Relaxed surfaces of BaLiF3 (Pm-3m)

Miller indices refer to the conventional cell with roughly a = 4.0 Å. A slab's termination, or an adsorbate's site, needn't be the most stable one. Unless it was free, the lattice is the bulk crystal's, which may come from another functional.

A (110) slab (12 Ba, 36 F and 12 Li atoms), relaxed in r2SCAN:
60
Lattice="5.6316 0 0 0 7.9642 0 0 0 32.6947" pbc="T T F"
F 1.001 1.991 8.153
F 4.63 5.973 8.153
Ba 0 0 9.332
F 2.816 0 9.33
Li 2.557 1.991 9.306
Ba 0 3.982 9.332
F 2.816 3.982 9.33
Li 3.074 5.973 9.306
F 4.271 1.991 10.559
F 1.361 5.973 10.559
F 1.465 1.991 10.849
F 4.167 5.973 10.849
F 0 0 12.118
Ba 2.816 0 12.115
Li 0.01 1.991 12.133
F 0 3.982 12.118
Ba 2.816 3.982 12.115
Li 5.622 5.973 12.133
F 4.183 1.991 13.467
F 1.449 5.973 13.467
F 1.361 1.991 13.592
F 4.271 5.973 13.592
Ba 0 0 14.942
F 2.816 0 14.94
Li 2.81 1.991 14.937
Ba 0 3.982 14.942
F 2.816 3.982 14.94
Li 2.822 5.973 14.937
F 4.254 1.991 16.303
F 1.377 5.973 16.303
F 1.438 1.991 16.392
F 4.193 5.973 16.392
F 0 0 17.755
Ba 2.816 0 17.752
Li 5.625 1.991 17.758
F 0 3.982 17.755
Ba 2.816 3.982 17.752
Li 0.006 5.973 17.758
F 4.176 1.991 19.102
F 1.455 5.973 19.102
F 1.367 1.991 19.228
F 4.264 5.973 19.228
Ba 0 0 20.58
F 2.816 0 20.577
Li 2.826 1.991 20.561
Ba 0 3.982 20.58
F 2.816 3.982 20.577
Li 2.806 5.973 20.561
F 4.28 1.991 21.845
F 1.351 5.973 21.845
F 1.455 1.991 22.136
F 4.177 5.973 22.136
F 0 0 23.364
Ba 2.816 0 23.363
Li 5.373 1.991 23.388
F 0 3.982 23.364
Ba 2.816 3.982 23.363
Li 0.258 5.973 23.388
F 3.817 1.991 24.541
F 1.815 5.973 24.541

A (110) slab (6 Ba, 18 F and 6 Li atoms), relaxed in r2SCAN with the first 15 atoms held:
30
Lattice="3.9821 0 0 0 5.6316 0 0 0 31.2868" pbc="T T F"
F 1.991 1.408 12.124
F 1.991 4.224 12.124
Ba 0 0 13.532
F 0 2.816 13.532
Li 1.991 2.816 13.532
F 1.991 1.408 14.939
F 1.991 4.224 14.939
F 0 0 16.347
Li 1.991 0 16.347
Ba 0 2.816 16.347
F 1.991 1.408 17.755
F 1.991 4.224 17.755
Ba 0 0 19.163
F 0 2.816 19.163
Li 1.991 2.816 19.163
Ba 0 0 7.978
F 0 2.816 7.965
Li 1.991 2.816 8.1
F 1.991 1.384 9.262
F 1.991 4.247 9.262
F 0 0 10.636
Li 1.991 0 10.773
Ba 0 2.816 10.882
F 1.991 1.383 20.444
F 1.991 4.248 20.444
F 0 0 21.778
Li 1.991 0 22.007
Ba 0 2.816 22.181
F 1.991 1.495 23.195
F 1.991 4.137 23.195

A (211) slab (7 Ba, 21 F and 7 Li atoms), relaxed in r2SCAN:
35
Lattice="5.6316 0 0 0 6.8972 0 0 0 27.1798" pbc="T T F"
F 0.934 0.114 8.006
F 3.079 2.067 8.793
Ba 0.074 2.325 8.812
Li 0.106 5.73 8.929
F 4.291 4.672 9.434
F 1.37 4.551 9.567
Li 2.898 3.437 10.212
Ba 2.756 6.832 10.273
F 5.507 0.011 10.385
F 1.445 2.246 11.114
F 4.3 2.373 11.191
F 2.819 4.6 11.943
Li 5.616 1.151 11.976
Ba 5.628 4.591 12.007
F 4.206 0.02 12.798
F 1.4 6.882 12.756
F 0.059 2.299 13.59
Ba 2.826 2.299 13.59
Li 2.816 5.748 13.59
F 1.4 4.613 14.424
F 4.206 4.579 14.381
Ba 5.628 0.007 15.173
Li 5.616 3.447 15.203
F 2.819 6.895 15.236
F 4.3 2.225 15.989
F 1.445 2.353 16.066
F 5.507 4.587 16.795
Ba 2.756 4.663 16.907
Li 2.898 1.162 16.968
F 1.37 0.048 17.612
F 4.291 6.824 17.746
Li 0.106 5.765 18.251
Ba 0.074 2.273 18.367
F 3.079 2.531 18.386
F 0.934 4.484 19.174

A (100) slab (8 Ba, 24 F and 8 Li atoms), relaxed in r2SCAN:
40
Lattice="3.9821 0 0 0 7.9642 0 0 0 31.7285" pbc="T T F"
F 0 1.668 8.02
Li 1.991 2.121 7.956
F 1.991 3.899 8.145
Ba 0 3.998 9.735
F 1.991 6.202 9.833
F 1.991 1.816 9.891
Ba 0 0.027 10.038
F 1.991 3.996 11.79
F 0 2.011 11.873
Li 1.991 2.032 11.883
F 0 5.968 11.876
Li 1.991 5.966 11.857
F 1.991 0.015 11.981
Ba 0 3.999 13.83
Ba 0 0.01 13.914
F 1.991 2.047 13.871
F 1.991 5.947 13.871
F 1.991 0.014 15.846
F 0 2.004 15.863
Li 1.991 2.004 15.863
F 1.991 3.996 15.883
F 0 5.986 15.865
Li 1.991 5.986 15.865
Ba 0 3.992 17.814
Ba 0 0.017 17.898
F 1.991 1.965 17.857
F 1.991 6.029 17.857
F 1.991 3.997 19.748
Li 1.991 6.014 19.845
F 1.991 0.014 19.939
F 0 1.986 19.852
Li 1.991 1.984 19.871
F 0 5.994 19.855
Ba 0 4.009 21.69
F 1.991 5.798 21.837
F 1.991 2.22 21.896
Ba 0 0.016 21.994
F 1.991 7.882 23.583
F 0 5.65 23.709
Li 1.991 6.103 23.772

A (221) slab (16 Ba, 48 F and 16 Li atoms), relaxed in r2SCAN with the first 26 atoms held:
80
Lattice="8.9043 0 0 -3.5617 10.6851 0 0 0 26.419" pbc="T T F"
F 4.452 0 11.882
Li -0.89 2.671 11.882
F 3.562 2.671 11.882
F 2.671 5.343 11.882
Li -2.671 8.014 11.882
F 1.781 8.014 11.882
Ba 1.781 0.594 12.546
F 0.89 3.265 12.546
Ba 0 5.936 12.546
F -0.89 8.607 12.546
F 8.014 1.187 13.209
Li 2.671 3.859 13.209
F 7.123 3.859 13.209
F 6.233 6.53 13.209
Li 0.89 9.201 13.209
F 5.343 9.201 13.209
Ba 5.343 1.781 13.873
F 4.452 4.452 13.873
Ba 3.562 7.123 13.873
F 2.671 9.795 13.873
F 2.671 2.374 14.537
F 1.781 5.046 14.537
Li 6.233 5.046 14.537
F 0.89 7.717 14.537
F 0 10.388 14.537
Li 4.452 10.388 14.537
F 0.659 2.308 8.124
F -1.205 7.628 8.137
Li 4.675 4.512 8.239
F 6.373 4.954 8.316
F 4.723 10.432 8.503
Ba 7.092 2.191 8.683
Ba 5.224 7.876 8.708
Li 0.876 0.605 9.214
F 4.476 3.042 9.181
F 3.68 5.642 9.152
Li -1.007 5.93 9.162
F 5.409 0.33 9.318
F 2.717 8.332 9.333
Ba 0.179 8.965 9.822
F 2.598 0.89 9.918
Ba 1.814 3.599 9.948
F 0.796 6.181 9.907
F -0.893 4.086 10.429
Li 4.388 1.468 10.458
Li 2.612 6.821 10.461
F -2.617 9.455 10.504
F -0.045 1.455 10.631
F -1.892 6.73 10.606
F 6.222 2.115 11.232
F 4.448 7.412 11.244
Ba 3.542 10.085 11.216
Ba 5.367 4.738 11.297
Ba -1.797 8.3 15.12
F 0.899 0.286 15.19
Ba 0.018 2.965 15.204
F -0.905 5.683 15.173
F 6.302 3.554 15.782
F 4.572 8.906 15.816
F 7.122 0.808 15.907
Li 2.727 0.919 15.957
F 5.38 6.204 15.997
Li 0.945 6.264 15.963
F 4.532 1.466 16.509
F 2.761 6.891 16.508
Ba 1.751 9.484 16.477
Ba 3.363 4.118 16.59
F 1.731 2.075 17.087
F 0.805 4.744 17.095
Li 6.037 2.356 17.219
F -0.059 7.463 17.234
Li 4.394 7.697 17.242
F -0.983 10.019 17.277
Ba 0.021 0.21 17.733
Ba -1.672 5.214 17.718
F 7.766 2.535 17.914
F 6.175 7.865 18.106
Li -1.1 8.515 18.182
F 5.211 3.806 18.292
F 3.512 9.221 18.287
